Relaxed structures from a DFT study of the reaction O-H* + WCl5 → O-WCl4* + HCl (first ligand exchange) on α-cristobalite SiO2(101) with 4.9 single silanols per nm²

They can include metastable forms and reference structures, such as a clean host or a free molecule. Learned potentials proposed many of the starting structures, and made any amorphous part.

A slab (Cl4H15O64Si32W, net moment 1 μB), relaxed in r2SCAN+rVV10 with the first 40 atoms held:
116
Lattice="12.8567 0 0 -2.0524 12.6918 0 0 0 25" pbc="T T F"
H 7.08 2.814 6
H 3.353 5.987 6
H -0.375 9.16 6
H 8.755 12.333 6
H 1.73 0.184 6.474
H 10.859 3.357 6.474
H 7.132 6.53 6.474
H 3.405 9.703 6.474
O 5.86 1.102 7.332
O 2.133 4.275 7.332
O 11.262 7.448 7.332
O 7.535 10.621 7.332
Si 6.589 2.542 7.355
Si 2.862 5.715 7.355
Si -0.866 8.888 7.355
Si 8.264 12.061 7.355
Si 2.254 0.294 7.843
O 9.266 0.518 7.774
Si 11.383 3.467 7.843
O 5.539 3.691 7.774
Si 7.656 6.64 7.843
O 1.812 6.864 7.774
Si 3.929 9.813 7.843
O 10.942 10.037 7.774
O 0 2.816 7.898
O 9.129 5.989 7.898
O 5.402 9.162 7.898
O 1.675 12.335 7.898
Si 5.232 0.017 8.345
O 2.383 1.84 8.29
Si 1.505 3.19 8.345
O 11.512 5.013 8.29
Si 10.634 6.363 8.345
O 7.785 8.186 8.29
Si 6.907 9.536 8.345
O 4.058 11.358 8.29
O 7.806 2.577 8.414
O 4.078 5.75 8.414
O 0.351 8.923 8.414
O 9.48 12.096 8.414
Si 1.647 8.063 8.848
Si 10.776 11.24 8.843
Si 9.108 1.718 8.855
O 10.408 2.675 8.863
Si 5.377 4.893 8.857
O 6.68 5.847 8.864
O 2.949 9.021 8.868
O -0.77 12.186 8.867
O 5.252 0.637 9.841
O 1.535 3.837 9.819
O 10.652 7.007 9.823
O 6.957 10.154 9.831
O 1.421 7.486 10.34
O 10.542 10.67 10.332
O 8.941 1.136 10.353
O 5.185 4.336 10.362
O 0.153 2.113 11.228
Si 4.649 0.396 11.314
Si 0.892 3.554 11.266
O 9.268 5.315 11.266
Si 10.023 6.746 11.285
O 5.498 8.497 11.263
Si 6.318 9.894 11.285
O 1.817 11.656 11.296
O -0.153 4.726 11.629
O 5.308 11.111 11.61
O 3.619 1.572 11.698
O 8.995 7.933 11.653
Si 11.07 10.845 11.845
Si 9.45 1.337 11.881
Si 5.7 4.522 11.891
Si 1.955 7.613 11.86
O 3.435 7.009 11.996
O -0.312 10.173 11.952
O 10.928 0.722 12.1
O 7.172 3.896 12.069
O 9.556 2.898 12.265
O 5.806 6.076 12.318
O 2.071 9.185 12.284
Si 1.211 10.532 12.26
O -1.595 12.393 12.263
O 5.821 0.38 12.423
Si 12.475 1.084 12.368
O 2.07 3.589 12.37
Si 8.71 4.27 12.379
O 11.217 6.773 12.375
Si 4.95 7.443 12.372
O 7.466 9.886 12.417
O 8.413 0.547 12.838
Si 3.382 2.751 12.795
Si -0.363 5.868 12.763
O 0.944 6.824 12.835
Si 8.808 9.062 12.808
O 10.061 10.084 12.831
Si 5.109 12.219 12.768
O 4.674 3.717 12.851
O -0.17 1.766 13.831
O 1.312 11.186 13.799
O 8.832 4.921 13.858
O 5.1 8.061 13.86
H 4.994 9.007 14.016
O 4.912 11.374 14.14
H 0.726 1.732 14.195
O 2.98 2.137 14.24
H 9.72 5.057 14.213
O -0.727 5.179 14.188
O 8.722 8.424 14.285
H -0.382 4.297 14.363
H 8.093 7.714 14.44
H 3.626 1.665 14.784
H 4.492 11.806 14.895
Cl -0.467 9.36 15.355
W 1.075 11.039 15.575
Cl 4.717 0.081 15.997
Cl -0.464 12.333 16.584
Cl 2.396 9.678 16.779
